Relaxed structures: amorphous Ga0.9Hf0.1O1.13N0.28 on GaN

The learned potential PET-MAD made the insulator by melting and quenching. DFT then relaxed each cell, the stacks only partly.

A periodic stack with two interfaces, and hydrogen caps where the channel is cut (Ga169H18Hf5N137O67), relaxed in r2SCAN:
396
Lattice="9.5674 5.5237 0 -9.5674 5.5237 0 0 0 46.8399" pbc="T T T"
Ga -1.547 2.694 0.049
Ga 1.597 2.725 0.038
Ga -6.385 5.473 0.034
Ga 0.008 5.468 0.024
Ga 3.159 5.508 0.037
Ga 4.843 8.243 0.034
Ga 0.031 10.982 0.02
N -4.767 4.568 0.633
N -1.622 4.566 0.592
N -6.356 7.338 0.603
N -3.214 7.346 0.615
N 3.217 7.355 0.61
N -1.603 10.055 0.556
N 0.03 1.782 0.687
N 1.59 4.563 0.681
N 4.763 4.594 0.659
N 0.025 7.305 0.651
N 6.413 7.301 0.659
N 1.61 10.082 0.693
Ga 0.005 1.833 2.612
Ga -4.776 4.603 2.582
Ga -1.605 4.603 2.568
Ga 1.591 4.6 2.611
Ga 4.782 4.602 2.601
Ga -6.372 7.363 2.581
Ga -3.193 7.361 2.567
Ga 0.004 7.36 2.59
Ga 3.19 7.369 2.58
Ga 6.383 7.356 2.602
Ga -1.597 10.115 2.556
Ga 1.597 10.121 2.609
N 0 0 3.237
N -4.784 2.762 3.237
N -1.595 2.762 3.237
N 1.595 2.762 3.237
N 4.784 2.762 3.237
N -6.378 5.524 3.237
N -3.189 5.524 3.237
N 0 5.524 3.237
N 3.189 5.524 3.237
N 6.378 5.524 3.237
N -1.595 8.286 3.237
N 1.595 8.286 3.237
Ga 0 0 5.194
Ga -4.784 2.762 5.194
Ga -1.595 2.762 5.194
Ga 1.595 2.762 5.194
Ga 4.784 2.762 5.194
Ga -6.378 5.524 5.194
Ga -3.189 5.524 5.194
Ga 0 5.524 5.194
Ga 3.189 5.524 5.194
Ga 6.378 5.524 5.194
Ga -1.595 8.286 5.194
Ga 1.595 8.286 5.194
N -3.189 1.841 5.835
N 0 1.841 5.835
N 3.189 1.841 5.835
N -7.973 4.603 5.835
N -4.784 4.603 5.835
N -1.595 4.603 5.835
N 1.595 4.603 5.835
N 4.784 4.603 5.835
N 7.973 4.603 5.835
N -3.189 7.365 5.835
N 0 7.365 5.835
N 3.189 7.365 5.835
Ga -3.189 1.841 7.792
Ga 0 1.841 7.792
Ga 3.189 1.841 7.792
Ga -7.973 4.603 7.792
Ga -4.784 4.603 7.792
Ga -1.595 4.603 7.792
Ga 1.595 4.603 7.792
Ga 4.784 4.603 7.792
Ga 7.973 4.603 7.792
Ga -3.189 7.365 7.792
Ga 0 7.365 7.792
Ga 3.189 7.365 7.792
N 0 0 8.432
N -4.784 2.762 8.432
N -1.595 2.762 8.432
N 1.595 2.762 8.432
N 4.784 2.762 8.432
N -6.378 5.524 8.432
N -3.189 5.524 8.432
N 0 5.524 8.432
N 3.189 5.524 8.432
N 6.378 5.524 8.432
N -1.595 8.286 8.432
N 1.595 8.286 8.432
Ga 0 0 10.389
Ga -4.784 2.762 10.389
Ga -1.595 2.762 10.389
Ga 1.595 2.762 10.389
Ga 4.784 2.762 10.389
Ga -6.378 5.524 10.389
Ga -3.189 5.524 10.389
Ga 0 5.524 10.389
Ga 3.189 5.524 10.389
Ga 6.378 5.524 10.389
Ga -1.595 8.286 10.389
Ga 1.595 8.286 10.389
N -3.189 1.841 11.029
N 0 1.841 11.029
N 3.189 1.841 11.029
N -7.973 4.603 11.029
N -4.784 4.603 11.029
N -1.595 4.603 11.029
N 1.595 4.603 11.029
N 4.784 4.603 11.029
N 7.973 4.603 11.029
N -3.189 7.365 11.029
N 0 7.365 11.029
N 3.189 7.365 11.029
H -3.189 1.841 12.049
H 0 1.841 12.049
H 3.189 1.841 12.049
H -7.973 4.603 12.049
H -1.595 4.603 12.049
H 4.784 4.603 12.049
H -3.189 7.365 12.049
H 0 7.365 12.049
H 3.189 7.365 12.049
H -3.189 1.841 16.009
H 0 1.841 16.009
H 3.189 1.841 16.009
H -7.973 4.603 16.009
H -1.595 4.603 16.009
H 4.784 4.603 16.009
H -3.189 7.365 16.009
H 0 7.365 16.009
H 3.189 7.365 16.009
N -3.189 1.841 17.029
N 0 1.841 17.029
N 3.189 1.841 17.029
N -7.973 4.603 17.029
N -4.784 4.603 17.029
N -1.595 4.603 17.029
N 1.595 4.603 17.029
N 4.784 4.603 17.029
N 7.973 4.603 17.029
N -3.189 7.365 17.029
N 0 7.365 17.029
N 3.189 7.365 17.029
Ga 0 0 17.669
Ga -4.784 2.762 17.669
Ga -1.595 2.762 17.669
Ga 1.595 2.762 17.669
Ga 4.784 2.762 17.669
Ga -6.378 5.524 17.669
Ga -3.189 5.524 17.669
Ga 0 5.524 17.669
Ga 3.189 5.524 17.669
Ga 6.378 5.524 17.669
Ga -1.595 8.286 17.669
Ga 1.595 8.286 17.669
N 0 0 19.626
N -4.784 2.762 19.626
N -1.595 2.762 19.626
N 1.595 2.762 19.626
N 4.784 2.762 19.626
N -6.378 5.524 19.626
N -3.189 5.524 19.626
N 0 5.524 19.626
N 3.189 5.524 19.626
N 6.378 5.524 19.626
N -1.595 8.286 19.626
N 1.595 8.286 19.626
Ga -3.189 1.841 20.266
Ga 0 1.841 20.266
Ga 3.189 1.841 20.266
Ga -7.973 4.603 20.266
Ga -4.784 4.603 20.266
Ga -1.595 4.603 20.266
Ga 1.595 4.603 20.266
Ga 4.784 4.603 20.266
Ga 7.973 4.603 20.266
Ga -3.189 7.365 20.266
Ga 0 7.365 20.266
Ga 3.189 7.365 20.266
N -3.189 1.841 22.223
N 0 1.841 22.223
N 3.189 1.841 22.223
N -7.973 4.603 22.223
N -4.784 4.603 22.223
N -1.595 4.603 22.223
N 1.595 4.603 22.223
N 4.784 4.603 22.223
N 7.973 4.603 22.223
N -3.189 7.365 22.223
N 0 7.365 22.223
N 3.189 7.365 22.223
Ga 0 0 22.863
Ga -4.784 2.762 22.863
Ga -1.595 2.762 22.863
Ga 1.595 2.762 22.863
Ga 4.784 2.762 22.863
Ga -6.378 5.524 22.863
Ga -3.189 5.524 22.863
Ga 0 5.524 22.863
Ga 3.189 5.524 22.863
Ga 6.378 5.524 22.863
Ga -1.595 8.286 22.863
Ga 1.595 8.286 22.863
N 0 0 24.82
N -4.784 2.762 24.82
N -1.595 2.762 24.82
N 1.595 2.762 24.82
N 4.784 2.762 24.82
N -6.378 5.524 24.82
N -3.189 5.524 24.82
N 0 5.524 24.82
N 3.189 5.524 24.82
N 6.378 5.524 24.82
N -1.595 8.286 24.82
N 1.595 8.286 24.82
Ga -1.606 4.604 25.434
Ga 1.601 4.6 25.444
Ga 0.007 7.385 25.435
Ga -3.187 1.853 25.49
Ga -0.004 1.853 25.451
Ga -7.971 4.611 25.481
Ga -4.801 4.604 25.521
Ga 4.781 4.607 25.471
Ga 7.969 4.608 25.463
Ga -6.374 7.36 25.486
Ga -3.189 7.369 25.469
Ga 3.194 7.371 25.488
N -0.009 1.918 27.375
N 3.206 1.871 27.44
N -8 4.649 27.409
N 1.592 4.624 27.399
N 7.927 4.626 27.413
N -1.627 4.66 27.362
N -3.186 7.4 27.427
N 0.019 7.429 27.367
N 3.206 7.382 27.439
N -3.162 1.885 27.459
N -4.83 4.631 27.511
N 4.764 4.643 27.453
Ga -0.021 5.588 27.873
Ga -0.032 0.061 28.039
Ga 1.597 2.769 28.017
Ga -3.215 5.552 28.041
Ga 3.157 5.553 28.047
Ga 6.355 5.571 28.034
Ga -1.565 8.303 28.021
Ga -1.565 2.85 28.073
Ga 4.789 2.792 28.078
Ga 1.605 8.344 28.074
Ga -4.774 2.78 28.201
Ga -6.451 5.56 28.209
O 0.004 5.584 29.715
N -0.286 0.356 29.85
O 1.49 2.797 29.9
O 4.998 2.954 29.934
O -1.78 3.292 29.911
O -3.052 5.747 29.908
O 1.783 8.303 29.871
O -1.408 8.48 29.886
O 3.028 5.271 29.992
O 6.305 5.53 30.035
O -6.726 5.771 30.002
N 4.874 8.04 30.067
Ga 1.333 4.52 30.533
Ga 8.016 4.754 30.514
Ga 1.287 0.949 30.658
Ga -3.008 2.129 30.776
Ga -1.475 5.04 30.777
Ga 4.716 4.761 30.934
Ga -3.772 7.114 30.956
Hf 3.184 7.788 31.151
Ga -0.522 8.014 31.532
N 0.125 4.496 32.039
O -1.958 6.76 31.967
O 4.098 6.184 32.143
O 1.012 7.274 32.185
O 5.464 3.718 32.3
O -4.94 6.567 32.305
N -1.232 9.664 32.307
N -2.012 1.883 32.374
N 0.796 1.169 32.579
Ga -0.255 2.801 32.685
O 3.702 8.765 32.832
Ga 8.638 5.863 33.087
Ga -5.076 4.859 33.346
Ga 0.684 5.832 33.309
N -3.249 4.632 33.546
Ga -4.979 8.043 33.492
Ga -2.668 9.446 33.579
O 2.855 3.008 33.814
Ga -2.63 2.937 33.921
Ga -2.413 6.252 33.851
Ga 2.049 1.298 33.961
Hf 3.961 6.755 34.147
O 2.168 5.744 34.351
O -0.832 2.795 34.536
O -0.701 6.043 34.534
N -3.299 7.879 34.479
O 7.627 5.305 34.625
O -6.136 5.752 34.596
O 4.643 4.985 34.738
O 5.814 7.412 34.916
Ga 2.985 4.241 35.389
O 3.251 8.091 35.634
O 1.396 1.318 35.658
Ga 0.034 2.437 36.201
O 3.961 2.56 36.244
Ga 6.742 6.157 36.166
O 0.962 4.095 36.253
Ga -0.143 5.631 36.299
Ga -3.758 8.38 36.279
O -4.695 4.851 36.758
Hf -6.459 6.285 36.812
Ga -4.944 3.035 36.873
O 6.095 4.518 37.042
O 3.111 5.237 37.029
Ga 1.884 8.264 36.981
N 0.357 7.245 37.077
N -1.098 1.211 37.207
O -7.928 4.671 37.248
O -1.555 4.829 37.297
O -2.714 7.339 37.474
N 5.726 7.202 37.591
Ga -3.501 5.71 37.94
Ga -0.006 10.81 37.908
O 1.777 2.337 38.002
Ga 2.104 4.247 38.215
O 3.258 8.007 38.223
Ga 4.091 6.317 38.258
Ga -0.949 7.739 38.254
O -1.233 9.538 38.427
O -5.26 6.48 38.514
Ga -2.266 1.789 38.724
Ga 6.471 4.255 38.852
Ga -1.002 4.523 39.065
O 0.768 4.871 39.291
O 3.585 4.952 39.468
Ga 0.88 2.061 39.592
O -2.716 5.213 39.56
O -9.074 5.765 39.707
O 6.633 5.903 39.745
N -0.986 2.757 39.885
Ga -5.168 7.369 40.15
O -0.712 7.517 40.175
N -3.74 8.632 40.159
O 2.511 2.34 40.508
O -4.159 3.033 40.846
Ga -3.743 4.793 41.094
Ga -2.194 8.296 41.136
O 2.611 6.949 41.164
Ga 3.32 5.156 41.298
Ga 0.822 7.373 41.304
Ga 0.17 10.667 41.435
O -4.891 6.121 41.47
Ga 6.544 5.76 41.584
O -1.607 10.046 41.702
Ga -1.317 3.059 41.768
Ga 4.13 7.803 41.888
O 0.96 9.084 42.045
Ga 2.023 2.354 42.285
O -2.257 4.559 42.319
N 4.827 5.936 42.357
O 0.267 6.167 42.527
O -2.193 1.609 42.595
N 1.112 0.722 42.7
O -2.483 7.353 42.666
O 0.222 3.227 42.802
N 2.887 3.99 42.774
O -5.913 3.704 43.007
Hf -1.296 5.91 43.619
Hf 1.759 9.866 43.846
Ga 4.408 4.794 43.962
Ga 1.522 4.45 44.103
Ga 0.17 1.633 44.17
Ga -4.775 4.508 44.258
Ga 6.561 7.215 44.282
Ga -3.387 7.493 44.298
N -3.379 5.634 44.784
O 4.914 3.102 44.914
O 1.467 2.746 45.036
O -4.279 2.839 45.024
O -6.335 5.241 45.031
O 0.032 5.195 45.018
O -9.247 5.463 45.048
O 6.004 5.595 44.961
O -1.632 7.641 45.021
O 1.478 8.375 45.022
O -1.425 2.247 45.068
O 2.985 5.358 45.05
Ga -3.213 5.511 46.723
Ga 4.775 2.786 46.83
Ga 6.352 5.465 46.818
Ga -1.557 8.177 46.785
Ga 1.594 8.254 46.819

A periodic stack with two interfaces, and hydrogen caps where the channel is cut (Ga169H18Hf5N137O67), relaxed in r2SCAN:
396
Lattice="9.5674 5.5237 0 -9.5674 5.5237 0 0 0 47.3494" pbc="T T T"
Ga 0.001 0.061 0.077
Ga -6.369 5.508 0.069
Ga 6.419 5.565 0.09
Ga -1.605 8.324 0.104
Ga 1.635 8.236 0.221
N 1.591 4.637 0.53
N -3.158 1.89 0.637
N 0.009 1.906 0.633
N 3.211 1.854 0.595
N -1.58 4.62 0.563
N 4.802 4.616 0.621
N -4.779 4.589 0.658
N 8.004 4.638 0.702
N 3.25 7.307 0.66
N -3.204 7.373 0.651
N -0.02 7.374 0.691
N 1.591 10.122 0.688
Ga -1.589 4.599 2.543
Ga 1.595 4.614 2.529
Ga 3.193 1.848 2.575
Ga -3.181 1.858 2.576
Ga -0.004 1.862 2.578
Ga -7.975 4.608 2.627
Ga -4.779 4.596 2.593
Ga 4.778 4.607 2.573
Ga 7.977 4.61 2.628
Ga 3.216 7.345 2.598
Ga -3.201 7.362 2.595
Ga -0.01 7.357 2.626
N 0 0 3.237
N -4.784 2.762 3.237
N -1.595 2.762 3.237
N 1.595 2.762 3.237
N 4.784 2.762 3.237
N -6.378 5.524 3.237
N -3.189 5.524 3.237
N 0 5.524 3.237
N 3.189 5.524 3.237
N 6.378 5.524 3.237
N -1.595 8.286 3.237
N 1.595 8.286 3.237
Ga 0 0 5.194
Ga -4.784 2.762 5.194
Ga -1.595 2.762 5.194
Ga 1.595 2.762 5.194
Ga 4.784 2.762 5.194
Ga -6.378 5.524 5.194
Ga -3.189 5.524 5.194
Ga 0 5.524 5.194
Ga 3.189 5.524 5.194
Ga 6.378 5.524 5.194
Ga -1.595 8.286 5.194
Ga 1.595 8.286 5.194
N -3.189 1.841 5.835
N 0 1.841 5.835
N 3.189 1.841 5.835
N -7.973 4.603 5.835
N -4.784 4.603 5.835
N -1.595 4.603 5.835
N 1.595 4.603 5.835
N 4.784 4.603 5.835
N 7.973 4.603 5.835
N -3.189 7.365 5.835
N 0 7.365 5.835
N 3.189 7.365 5.835
Ga -3.189 1.841 7.792
Ga 0 1.841 7.792
Ga 3.189 1.841 7.792
Ga -7.973 4.603 7.792
Ga -4.784 4.603 7.792
Ga -1.595 4.603 7.792
Ga 1.595 4.603 7.792
Ga 4.784 4.603 7.792
Ga 7.973 4.603 7.792
Ga -3.189 7.365 7.792
Ga 0 7.365 7.792
Ga 3.189 7.365 7.792
N 0 0 8.432
N -4.784 2.762 8.432
N -1.595 2.762 8.432
N 1.595 2.762 8.432
N 4.784 2.762 8.432
N -6.378 5.524 8.432
N -3.189 5.524 8.432
N 0 5.524 8.432
N 3.189 5.524 8.432
N 6.378 5.524 8.432
N -1.595 8.286 8.432
N 1.595 8.286 8.432
Ga 0 0 10.389
Ga -4.784 2.762 10.389
Ga -1.595 2.762 10.389
Ga 1.595 2.762 10.389
Ga 4.784 2.762 10.389
Ga -6.378 5.524 10.389
Ga -3.189 5.524 10.389
Ga 0 5.524 10.389
Ga 3.189 5.524 10.389
Ga 6.378 5.524 10.389
Ga -1.595 8.286 10.389
Ga 1.595 8.286 10.389
N -3.189 1.841 11.029
N 0 1.841 11.029
N 3.189 1.841 11.029
N -7.973 4.603 11.029
N -4.784 4.603 11.029
N -1.595 4.603 11.029
N 1.595 4.603 11.029
N 4.784 4.603 11.029
N 7.973 4.603 11.029
N -3.189 7.365 11.029
N 0 7.365 11.029
N 3.189 7.365 11.029
H -3.189 1.841 12.049
H 0 1.841 12.049
H 3.189 1.841 12.049
H -7.973 4.603 12.049
H -1.595 4.603 12.049
H 4.784 4.603 12.049
H -3.189 7.365 12.049
H 0 7.365 12.049
H 3.189 7.365 12.049
H -3.189 1.841 16.009
H 0 1.841 16.009
H 3.189 1.841 16.009
H -7.973 4.603 16.009
H -1.595 4.603 16.009
H 4.784 4.603 16.009
H -3.189 7.365 16.009
H 0 7.365 16.009
H 3.189 7.365 16.009
N -3.189 1.841 17.029
N 0 1.841 17.029
N 3.189 1.841 17.029
N -7.973 4.603 17.029
N -4.784 4.603 17.029
N -1.595 4.603 17.029
N 1.595 4.603 17.029
N 4.784 4.603 17.029
N 7.973 4.603 17.029
N -3.189 7.365 17.029
N 0 7.365 17.029
N 3.189 7.365 17.029
Ga 0 0 17.669
Ga -4.784 2.762 17.669
Ga -1.595 2.762 17.669
Ga 1.595 2.762 17.669
Ga 4.784 2.762 17.669
Ga -6.378 5.524 17.669
Ga -3.189 5.524 17.669
Ga 0 5.524 17.669
Ga 3.189 5.524 17.669
Ga 6.378 5.524 17.669
Ga -1.595 8.286 17.669
Ga 1.595 8.286 17.669
N 0 0 19.626
N -4.784 2.762 19.626
N -1.595 2.762 19.626
N 1.595 2.762 19.626
N 4.784 2.762 19.626
N -6.378 5.524 19.626
N -3.189 5.524 19.626
N 0 5.524 19.626
N 3.189 5.524 19.626
N 6.378 5.524 19.626
N -1.595 8.286 19.626
N 1.595 8.286 19.626
Ga -3.189 1.841 20.266
Ga 0 1.841 20.266
Ga 3.189 1.841 20.266
Ga -7.973 4.603 20.266
Ga -4.784 4.603 20.266
Ga -1.595 4.603 20.266
Ga 1.595 4.603 20.266
Ga 4.784 4.603 20.266
Ga 7.973 4.603 20.266
Ga -3.189 7.365 20.266
Ga 0 7.365 20.266
Ga 3.189 7.365 20.266
N -3.189 1.841 22.223
N 0 1.841 22.223
N 3.189 1.841 22.223
N -7.973 4.603 22.223
N -4.784 4.603 22.223
N -1.595 4.603 22.223
N 1.595 4.603 22.223
N 4.784 4.603 22.223
N 7.973 4.603 22.223
N -3.189 7.365 22.223
N 0 7.365 22.223
N 3.189 7.365 22.223
Ga 0 0 22.863
Ga -4.784 2.762 22.863
Ga -1.595 2.762 22.863
Ga 1.595 2.762 22.863
Ga 4.784 2.762 22.863
Ga -6.378 5.524 22.863
Ga -3.189 5.524 22.863
Ga 0 5.524 22.863
Ga 3.189 5.524 22.863
Ga 6.378 5.524 22.863
Ga -1.595 8.286 22.863
Ga 1.595 8.286 22.863
N 0 0 24.82
N -4.784 2.762 24.82
N -1.595 2.762 24.82
N 1.595 2.762 24.82
N 4.784 2.762 24.82
N -6.378 5.524 24.82
N -3.189 5.524 24.82
N 0 5.524 24.82
N 3.189 5.524 24.82
N 6.378 5.524 24.82
N -1.595 8.286 24.82
N 1.595 8.286 24.82
Ga -1.597 4.599 25.447
Ga -3.192 7.371 25.448
Ga 3.181 7.361 25.443
Ga -0.008 1.839 25.471
Ga -7.971 4.603 25.509
Ga -4.798 4.6 25.459
Ga 1.588 4.613 25.454
Ga 4.791 4.604 25.479
Ga 7.977 4.609 25.494
Ga -6.373 7.348 25.471
Ga 0 7.361 25.475
Ga 6.383 7.36 25.472
N -0.013 1.843 27.423
N -4.822 4.572 27.39
N -1.634 4.6 27.381
N 1.566 4.621 27.401
N 4.797 4.588 27.445
N -6.377 7.31 27.427
N -0.023 7.336 27.44
N 3.151 7.328 27.373
N 6.386 7.332 27.414
N -3.209 7.374 27.401
N -1.577 10.119 27.47
N 1.584 10.093 27.491
Ga 1.611 2.761 27.948
Ga -3.241 5.518 27.942
Ga 3.183 5.506 28.022
Ga 4.755 8.232 27.99
Ga -4.806 8.258 28.048
Ga -1.612 8.272 28.035
Ga 0.014 0.008 28.142
Ga -1.619 2.778 28.073
Ga -0.057 5.477 28.08
Ga 6.397 5.509 28.138
Ga 1.587 8.235 28.065
Ga -6.385 5.476 28.205
O 1.693 2.952 29.782
O -3.439 5.608 29.811
O 3.26 5.435 29.899
O -0.419 5.508 29.935
O 1.544 7.803 29.928
O -1.646 8.103 29.92
N 4.668 8.108 29.862
O -4.833 8.251 29.934
O 0.155 0.368 29.951
N -1.597 2.928 30.004
O -6.301 5.292 30.033
O 6.573 5.686 29.979
Ga 0.109 2.254 30.558
Ga -0.109 7.191 30.619
Ga -3.205 2.039 30.746
Ga 3.195 3.684 30.679
Ga -4.87 4.388 30.655
Ga 3.231 7.173 30.687
Ga -3.255 7.507 30.823
Ga -2.082 4.653 30.863
Ga 6.89 4.971 31.69
Ga -9.027 5.484 31.791
N -3.558 3.734 31.906
O -2.287 6.247 31.925
O -3.481 8.881 32.131
N 0.546 1.731 32.261
O -1.006 10.057 32.323
O 6.353 6.588 32.394
O 0.191 7.155 32.417
N 2.808 3.945 32.454
N 3.51 7.244 32.602
O 1.389 9.718 32.8
Ga -4.228 2.586 33.294
Ga 1.682 2.704 33.293
Ga 3.206 5.498 33.314
Ga -1.194 6.261 33.415
Ga -0.128 8.748 33.431
Ga 2.614 8.63 33.595
Ga -3.386 8.448 33.967
O -5.515 4.084 34.096
O -0.647 4.797 34.242
O -4.682 7.234 34.175
O -1.612 7.903 34.224
O 1.329 8.004 34.791
O 6.155 4.535 34.921
Ga -4.94 5.627 34.928
O 5.613 7.463 35.045
N 1.578 2.407 35.074
N 3.121 5.365 35.168
O -3.325 4.877 35.49
Ga -1.633 4.105 35.596
Ga 7.055 6.216 35.684
O -1.425 2.275 35.8
Ga 2.042 6.725 35.942
Ga 0.291 1.557 36.109
Ga 4.705 4.845 36.071
O 8.816 5.396 36.089
Ga 2.091 3.779 36.206
O -5.427 5.81 36.777
Ga 5.001 7.757 36.845
O 1.165 5.319 36.878
O -0.666 7.665 36.927
O 3.829 3.487 36.991
O 3.141 7.844 37.06
N 5.748 6.01 37.196
Ga -0.65 9.443 37.231
Ga -3.523 5.273 37.337
O -1.629 4.798 37.353
O 1.129 2.333 37.615
Ga -5.419 7.381 37.778
O -3.918 3.525 38.021
O -3.603 7.062 38.045
Hf -0.277 6.167 38.064
O 0.976 9.8 38.202
Ga 2.26 8.483 38.595
N -1.863 9.603 38.846
Ga 6.27 5.392 38.901
O 1.135 7.136 39.033
Ga 1.497 2.006 39.347
Ga -2.662 7.914 39.426
O 3.384 2.171 39.475
O -1.572 6.464 39.68
Ga -3.217 3.237 39.775
Ga -0.149 9.994 39.786
O 0.171 0.767 40.021
O 6.541 6.907 39.971
O 2.977 8.179 40.279
O 5.124 4.817 40.371
O -1.55 3.601 40.512
O -4.287 4.315 40.734
O 1.2 2.967 40.826
O 0.607 5.49 40.801
O -3.805 7.764 40.891
Ga 4.159 3.238 40.993
Ga -1.201 5.332 41.124
Ga 1.313 7.28 41.055
N 0.357 8.948 41.193
Hf -0.494 2.035 41.575
Ga -5.559 3.391 41.608
Ga 5.912 6.094 41.614
Ga 1.36 4.403 42.173
O 4.633 7.294 42.395
Ga 1.131 10.084 42.432
O -2.152 1.287 42.54
Ga -3.346 6.936 42.495
N 3.231 3.913 42.589
N -1.703 5.983 42.83
O 0.642 0.787 42.894
O -6.594 4.187 42.946
N 1.793 6.443 42.867
N -0.044 3.448 43.112
Ga 3.629 5.81 43.186
O -4.869 6.399 43.232
O -2.593 8.497 43.283
O -3.349 3.683 43.439
O 5.518 5.32 43.401
Ga -1.586 4.269 43.926
O 0.34 9.145 43.873
Hf -0.937 7.631 44.079
Hf 6.296 7.28 44.306
Hf -4.802 4.812 44.356
Ga 0.208 1.926 44.501
Ga 3.16 3.522 44.546
Ga 6.248 4.009 44.657
Ga 1.661 6.53 44.761
Ga 1.491 9.903 45.118
N 3.076 5.381 45.233
N -1.508 2.663 45.256
O 1.756 2.627 45.406
O 4.78 3.069 45.424
O -0.121 6.095 45.383
O -4.666 2.716 45.46
O -3.362 5.499 45.524
O 0.335 0.219 45.615
O -6.448 5.148 45.584
O 6.571 5.614 45.607
O -1.848 8.47 45.641
O 1.758 8.163 45.731
Ga -1.584 2.78 47.178
Ga 3.246 5.511 47.17
Ga 1.608 2.767 47.295
Ga 4.811 2.784 47.308
Ga -3.2 5.534 47.332
Ga -0.03 5.589 47.267
Ga 4.792 8.278 47.314
